Relaxed crystal structures

ReGaSi (P3212), relaxed in r2SCAN:
{"group": "P3_212", "cell": {"a": 4.615, "c": 6.623}, "sites": [["Re", "3a", 0.1649, 0.8351, "2/3"], ["Ga", "3a", 0.5032, 0.4968, "2/3"], ["Si", "3a", 0.8339, 0.1661, "2/3"]]}

MnGaSi (P4/nmm), relaxed in r2SCAN:
{"group": "P4/nmm", "origin": 2, "cell": {"a": 3.026, "c": 7.907}, "sites": [["Mn", "2c", 0.25, 0.25, 0.2765], ["Ga", "2c", 0.25, 0.25, 0.9037], ["Si", "2c", 0.25, 0.25, 0.585]]}

TcGaSi (P4/nmm), relaxed in r2SCAN:
{"group": "P4/nmm", "origin": 2, "cell": {"a": 3.167, "c": 8.065}, "sites": [["Tc", "2c", 0.25, 0.25, 0.2711], ["Ga", "2c", 0.25, 0.25, 0.9121], ["Si", "2c", 0.25, 0.25, 0.5848]]}

HfGaSi (Cmcm), relaxed in r2SCAN:
{"group": "Cmcm", "cell": {"a": 3.771, "b": 14.504, "c": 3.699}, "sites": [["Hf", "4c", 0, 0.0952, 0.25], ["Ga", "4c", 0, 0.7515, 0.25], ["Si", "4c", 0, 0.4419, 0.25]]}

HfBeGa (P63/mmc), relaxed in r2SCAN:
{"group": "P6_3/mmc", "cell": {"a": 3.974, "c": 6.482}, "sites": [["Hf", "2a", 0, 0, 0], ["Be", "2c", "1/3", "2/3", 0.25], ["Ga", "2d", "1/3", "2/3", 0.75]]}

HfGaAl (I41/amd), relaxed in r2SCAN:
{"group": "I4_1/amd", "origin": 1, "cell": {"a": 4.042, "c": 25.211}, "sites": [["Hf", "8e", 0, 0, 0.0772], ["Al", "8e", 0, 0, 0.2504], ["Ga", "8e", 0, 0, 0.4151]]}

HfGaAl (Imma), relaxed in r2SCAN:
{"group": "Imma", "cell": {"a": 5.212, "b": 5.227, "c": 7.368}, "sites": [["Hf", "4e", 0, 0.25, 0.3714], ["Al", "4a", 0, 0, 0], ["Ga", "4d", 0.25, 0.25, 0.75]]}

NbGaSi (P3212), relaxed in r2SCAN:
{"group": "P3_212", "cell": {"a": 4.908, "c": 6.728}, "sites": [["Nb", "3a", 0.1519, 0.8481, "2/3"], ["Ga", "3a", 0.4945, 0.5055, "2/3"], ["Si", "3a", 0.8241, 0.1759, "2/3"]]}

NbGaSi (C2/c), relaxed in r2SCAN:
{"group": "C2/c", "cell": {"a": 4.99, "b": 8.463, "c": 5.014, "beta": 118.74}, "sites": [["Nb", "4e", 0, 0.1263, 0.25], ["Ga", "4e", 0, 0.4632, 0.25], ["Si", "4e", 0, 0.7894, 0.25]]}

PaBeGa (P63/mmc), relaxed in r2SCAN:
{"group": "P6_3/mmc", "cell": {"a": 3.924, "c": 8.114}, "sites": [["Pa", "2a", 0, 0, 0], ["Be", "2c", "1/3", "2/3", 0.25], ["Ga", "2d", "1/3", "2/3", 0.75]]}
